Relaxed structures: BeAg2SnS4

In BeAg2SnS4, every Sn atom was replaced by Ge, Hf or Pb. Each began in the structure of BeAg2SnS4, and the atoms and the lattice relaxed within its symmetry.

BeAg2SnS4 (I-42m), relaxed in PBEsol (VASP):
{"group": "I-42m", "cell": {"a": 5.237, "c": 11.959}, "sites": [["Ag", "4d", 0, 0.5, 0.25], ["Be", "2a", 0, 0, 0], ["S", "8i", 0.224, 0.224, 0.8893], ["Sn", "2b", 0, 0, 0.5]]}

BeAg2SnS4 (I-42m), relaxed in vdW-DF3-opt2 (Quantum ESPRESSO):
{"group": "I-42m", "cell": {"a": 5.253, "c": 12.136}, "sites": [["Ag", "4d", 0, 0.5, 0.25], ["Be", "2a", 0, 0, 0], ["S", "8i", 0.2232, 0.2232, 0.8904], ["Sn", "2b", 0, 0, 0.5]]}

BeAg2SnS4 (I-42m), relaxed in r2SCAN0 (VASP):
{"group": "I-42m", "cell": {"a": 5.224, "c": 12.314}, "sites": [["Ag", "4d", 0, 0.5, 0.25], ["Be", "2a", 0, 0, 0], ["S", "8i", 0.2274, 0.2274, 0.8933], ["Sn", "2b", 0, 0, 0.5]]}

BeAg2GeS4 (I-42m), relaxed in PBEsol (VASP):
{"group": "I-42m", "cell": {"a": 5.051, "c": 12.031}, "sites": [["Ag", "4d", 0, 0.5, 0.25], ["Be", "2a", 0, 0, 0], ["Ge", "2b", 0, 0, 0.5], ["S", "8i", 0.2395, 0.2395, 0.8948]]}

BeAg2GeS4 (I-42m), relaxed in vdW-DF3-opt2 (Quantum ESPRESSO):
{"group": "I-42m", "cell": {"a": 5.057, "c": 12.221}, "sites": [["Ag", "4d", 0, 0.5, 0.25], ["Be", "2a", 0, 0, 0], ["Ge", "2b", 0, 0, 0.5], ["S", "8i", 0.2391, 0.2391, 0.896]]}

BeAg2HfS4 (I-42m), relaxed in PBEsol (VASP):
{"group": "I-42m", "cell": {"a": 5.38, "c": 11.287}, "sites": [["Ag", "4d", 0, 0.5, 0.25], ["Be", "2a", 0, 0, 0], ["Hf", "2b", 0, 0, 0.5], ["S", "8i", 0.2283, 0.2283, 0.8916]]}

BeAg2HfS4 (I-42m), relaxed in vdW-DF3-opt2 (Quantum ESPRESSO):
{"group": "I-42m", "cell": {"a": 5.392, "c": 11.482}, "sites": [["Ag", "4d", 0, 0.5, 0.25], ["Be", "2a", 0, 0, 0], ["Hf", "2b", 0, 0, 0.5], ["S", "8i", 0.2278, 0.2278, 0.8927]]}

BeAg2HfS4 (I-42m), relaxed in r2SCAN0 (VASP):
{"group": "I-42m", "cell": {"a": 5.358, "c": 11.794}, "sites": [["Ag", "4d", 0, 0.5, 0.25], ["Be", "2a", 0, 0, 0], ["Hf", "2b", 0, 0, 0.5], ["S", "8i", 0.23, 0.23, 0.8945]]}

BeAg2PbS4 (I-42m), relaxed in PBEsol (VASP):
{"group": "I-42m", "cell": {"a": 5.41, "c": 11.613}, "sites": [["Ag", "4d", 0, 0.5, 0.25], ["Be", "2a", 0, 0, 0], ["Pb", "2b", 0, 0, 0.5], ["S", "8i", 0.2095, 0.2095, 0.8828]]}

BeAg2PbS4 (I-42m), relaxed in vdW-DF3-opt2 (Quantum ESPRESSO):
{"group": "I-42m", "cell": {"a": 5.446, "c": 11.715}, "sites": [["Ag", "4d", 0, 0.5, 0.25], ["Be", "2a", 0, 0, 0], ["Pb", "2b", 0, 0, 0.5], ["S", "8i", 0.2083, 0.2083, 0.8837]]}

BeAg2GeS4 (I-42m), held on the lattice of BeAg2SnS4, relaxed in r2SCAN (VASP):
{"group": "I-42m", "cell": {"a": 5.251, "c": 12.252}, "sites": [["Ag", "4d", 0, 0.5, 0.25], ["Be", "2a", 0, 0, 0], ["Ge", "2b", 0, 0, 0.5], ["S", "8i", 0.2442, 0.2442, 0.8975]]}

BeAg2GeS4 (I-42m), held on the lattice of BeAg2SnS4, relaxed in PBEsol (VASP):
{"group": "I-42m", "cell": {"a": 5.237, "c": 11.959}, "sites": [["Ag", "4d", 0, 0.5, 0.25], ["Be", "2a", 0, 0, 0], ["Ge", "2b", 0, 0, 0.5], ["S", "8i", 0.2423, 0.2423, 0.8948]]}

BeAg2GeS4 (I-42m), held on the lattice of BeAg2SnS4, relaxed in vdW-DF3-opt2 (Quantum ESPRESSO):
{"group": "I-42m", "cell": {"a": 5.253, "c": 12.136}, "sites": [["Ag", "4d", 0, 0.5, 0.25], ["Be", "2a", 0, 0, 0], ["Ge", "2b", 0, 0, 0.5], ["S", "8i", 0.2417, 0.2417, 0.8961]]}
